Relaxed surfaces of Y5Mg24 (I-43m)

Miller indices refer to the conventional cell with roughly a = 11.2 Å. A slab's termination, or an adsorbate's site, needn't be the most stable one. Unless it was free, the lattice is the bulk crystal's, which may come from another functional.

A (110) slab with Cl added as an adsorbate (1 Cl, 48 Mg and 10 Y atoms), relaxed in RPBE with the first 29 atoms held:
59
Lattice="9.8706 0 0 -3.2902 9.3061 0 0 0 29.6183" pbc="T T F"
Mg 6.956 0.109 6.606
Mg 5.185 4.626 6.571
Mg 2.633 6.43 6.571
Mg -2.215 6.594 6.606
Y 2.086 2.95 6.653
Mg 8.304 2.987 6.839
Mg 0.048 8.825 6.839
Mg 0.248 0.351 7.282
Mg 5.139 2.048 7.985
Mg 0.218 5.528 7.985
Mg 5.14 7.268 8.184
Y 7.005 4.632 9.426
Y 2.032 8.148 9.426
Mg 2.637 1.2 9.511
Mg 0.252 2.886 9.511
Y 3.286 4.647 9.462
Mg 7.773 1.025 9.622
Mg -1.625 7.67 9.622
Mg 5.138 2.085 11.06
Mg 0.253 5.539 11.06
Mg 5.136 7.263 11.051
Mg 0.208 0.294 11.89
Mg 8.256 3.161 12.127
Mg 0.229 8.838 12.127
Y 2.06 2.914 12.515
Mg 5.148 4.601 12.507
Mg 2.622 6.387 12.507
Mg 6.792 0.168 12.682
Mg -2.106 6.459 12.682
Mg 4.462 1.794 14.45
Mg 0.204 4.805 14.451
Mg 9.195 1.723 14.612
Y 5.343 7.556 14.603
Mg -1.441 9.244 14.611
Mg 6.8 4.162 15
Mg 1.656 7.798 15
Mg 3.488 4.934 15.228
Mg 6.822 0.876 16.059
Mg 1.835 2.595 16.09
Mg -1.449 6.725 16.059
Mg 4.929 3.009 17.5
Mg 1.193 5.651 17.499
Mg 5.911 5.838 17.606
Mg 3.534 7.518 17.606
Y 6.564 9.283 17.608
Y 8.602 3.473 17.715
Y 0.409 9.268 17.714
Mg 1.839 2.599 18.962
Mg 6.791 0.845 19.108
Mg -1.466 6.681 19.108
Mg 3.542 5.006 19.881
Mg 6.611 4.173 20.278
Mg 1.735 7.628 20.278
Mg 9.158 1.83 20.542
Mg 4.381 1.945 20.514
Mg 0.378 4.782 20.513
Mg -1.33 9.241 20.535
Y 5.406 7.644 20.551
Cl 6.555 9.243 22.414

A (110) slab with OH added as an adsorbate (1 H, 48 Mg, 1 O and 10 Y atoms), relaxed in RPBE with the first 29 atoms held:
60
Lattice="9.8706 0 0 -3.2902 9.3061 0 0 0 29.6183" pbc="T T F"
Mg 6.956 0.109 6.606
Mg 5.185 4.626 6.571
Mg 2.633 6.43 6.571
Mg -2.215 6.594 6.606
Y 2.086 2.95 6.653
Mg 8.304 2.987 6.839
Mg 0.048 8.825 6.839
Mg 0.248 0.351 7.282
Mg 5.139 2.048 7.985
Mg 0.218 5.528 7.985
Mg 5.14 7.268 8.184
Y 7.005 4.632 9.426
Y 2.032 8.148 9.426
Mg 2.637 1.2 9.511
Mg 0.252 2.886 9.511
Y 3.286 4.647 9.462
Mg 7.773 1.025 9.622
Mg -1.625 7.67 9.622
Mg 5.138 2.085 11.06
Mg 0.253 5.539 11.06
Mg 5.136 7.263 11.051
Mg 0.208 0.294 11.89
Mg 8.256 3.161 12.127
Mg 0.229 8.838 12.127
Y 2.06 2.914 12.515
Mg 5.148 4.601 12.507
Mg 2.622 6.387 12.507
Mg 6.792 0.168 12.682
Mg -2.106 6.459 12.682
Mg 4.461 1.797 14.451
Mg 0.207 4.805 14.451
Mg 9.192 1.725 14.609
Y 5.339 7.55 14.602
Mg -1.438 9.241 14.609
Mg 6.802 4.16 15.009
Mg 1.655 7.799 15.009
Mg 3.487 4.932 15.229
Mg 6.819 0.879 16.059
Mg 1.835 2.595 16.073
Mg -1.444 6.722 16.059
Mg 4.925 3.018 17.518
Mg 1.204 5.649 17.518
Mg 5.919 5.846 17.616
Mg 3.539 7.53 17.616
Y 6.567 9.287 17.552
Y 8.611 3.466 17.733
Y 0.397 9.274 17.733
Mg 1.857 2.626 18.946
Mg 6.791 0.871 19.116
Mg -1.442 6.693 19.116
Mg 3.558 5.032 19.94
Mg 6.63 4.194 20.312
Mg 1.744 7.649 20.312
Mg 4.376 1.951 20.535
Mg 0.381 4.776 20.535
Y 5.453 7.712 20.53
Mg 9.205 1.794 20.563
Mg -1.376 9.277 20.563
O 0.038 0.053 21.716
H 0.058 0.082 22.69

A (110) slab with OH added as an adsorbate (1 H, 48 Mg, 1 O and 10 Y atoms), relaxed in RPBE with the first 29 atoms held:
60
Lattice="9.8706 0 0 -3.2902 9.3061 0 0 0 29.6183" pbc="T T F"
Mg 6.956 0.109 6.606
Mg 5.185 4.626 6.571
Mg 2.633 6.43 6.571
Mg -2.215 6.594 6.606
Y 2.086 2.95 6.653
Mg 8.304 2.987 6.839
Mg 0.048 8.825 6.839
Mg 0.248 0.351 7.282
Mg 5.139 2.048 7.985
Mg 0.218 5.528 7.985
Mg 5.14 7.268 8.184
Y 7.005 4.632 9.426
Y 2.032 8.148 9.426
Mg 2.637 1.2 9.511
Mg 0.252 2.886 9.511
Y 3.286 4.647 9.462
Mg 7.773 1.025 9.622
Mg -1.625 7.67 9.622
Mg 5.138 2.085 11.06
Mg 0.253 5.539 11.06
Mg 5.136 7.263 11.051
Mg 0.208 0.294 11.89
Mg 8.256 3.161 12.127
Mg 0.229 8.838 12.127
Y 2.06 2.914 12.515
Mg 5.148 4.601 12.507
Mg 2.622 6.387 12.507
Mg 6.792 0.168 12.682
Mg -2.106 6.459 12.682
Mg 4.476 1.798 14.434
Mg 0.201 4.809 14.426
Mg 9.181 1.734 14.627
Y 5.346 7.568 14.613
Mg -1.446 9.267 14.608
Mg 6.8 4.173 15.005
Mg 1.667 7.818 14.972
Mg 3.496 4.948 15.244
Mg -1.471 6.738 16.019
Mg 6.829 0.878 16.094
Mg 1.835 2.616 16.074
Mg 1.134 5.671 17.421
Mg 4.947 3.001 17.503
Mg 5.924 5.845 17.616
Mg 3.516 7.519 17.585
Y 0.41 9.269 17.653
Y 6.55 9.269 17.702
Y 8.547 3.486 17.762
Mg 1.771 2.553 18.934
Mg -1.408 6.699 19.051
Mg 6.767 0.822 19.165
Mg 3.411 4.989 19.548
Mg 1.687 7.622 20.255
Mg 4.317 1.927 20.425
Mg 6.673 4.239 20.419
Mg 0.367 4.742 20.483
Mg -1.407 9.24 20.527
Mg 9.167 1.724 20.589
Y 5.386 7.434 20.608
O 6.208 5.771 21.769
H 6.752 5.829 22.571

A (110) slab (48 Mg and 10 Y atoms), relaxed in RPBE with the first 29 atoms held:
58
Lattice="9.8706 0 0 -3.2902 9.3061 0 0 0 29.6183" pbc="T T F"
Mg 6.956 0.109 6.606
Mg 5.185 4.626 6.571
Mg 2.633 6.43 6.571
Mg -2.215 6.594 6.606
Y 2.086 2.95 6.653
Mg 8.304 2.987 6.839
Mg 0.048 8.825 6.839
Mg 0.248 0.351 7.282
Mg 5.139 2.048 7.985
Mg 0.218 5.528 7.985
Mg 5.14 7.268 8.184
Y 7.005 4.632 9.426
Y 2.032 8.148 9.426
Mg 2.637 1.2 9.511
Mg 0.252 2.886 9.511
Y 3.286 4.647 9.462
Mg 7.773 1.025 9.622
Mg -1.625 7.67 9.622
Mg 5.138 2.085 11.06
Mg 0.253 5.539 11.06
Mg 5.136 7.263 11.051
Mg 0.208 0.294 11.89
Mg 8.256 3.161 12.127
Mg 0.229 8.838 12.127
Y 2.06 2.914 12.515
Mg 5.148 4.601 12.507
Mg 2.622 6.387 12.507
Mg 6.792 0.168 12.682
Mg -2.106 6.459 12.682
Mg 4.473 1.809 14.447
Mg 0.214 4.821 14.447
Mg 9.201 1.734 14.617
Y 5.351 7.568 14.611
Mg -1.432 9.253 14.617
Mg 6.801 4.191 15.001
Mg 1.684 7.809 15.001
Mg 3.497 4.945 15.231
Mg 6.834 0.893 16.071
Mg 1.845 2.609 16.074
Mg -1.436 6.741 16.071
Mg 4.942 3.03 17.512
Mg 1.209 5.67 17.512
Mg 5.931 5.86 17.617
Mg 3.548 7.545 17.617
Y 8.609 3.502 17.698
Y 0.432 9.284 17.698
Y 6.577 9.302 17.658
Mg 1.857 2.626 18.943
Mg 6.807 0.879 19.151
Mg -1.441 6.711 19.151
Mg 3.544 5.011 19.846
Mg 6.631 4.176 20.288
Mg 1.727 7.644 20.288
Mg 4.369 1.941 20.526
Mg 0.374 4.767 20.526
Y 5.383 7.613 20.484
Mg 9.22 1.776 20.57
Mg -1.399 9.285 20.57
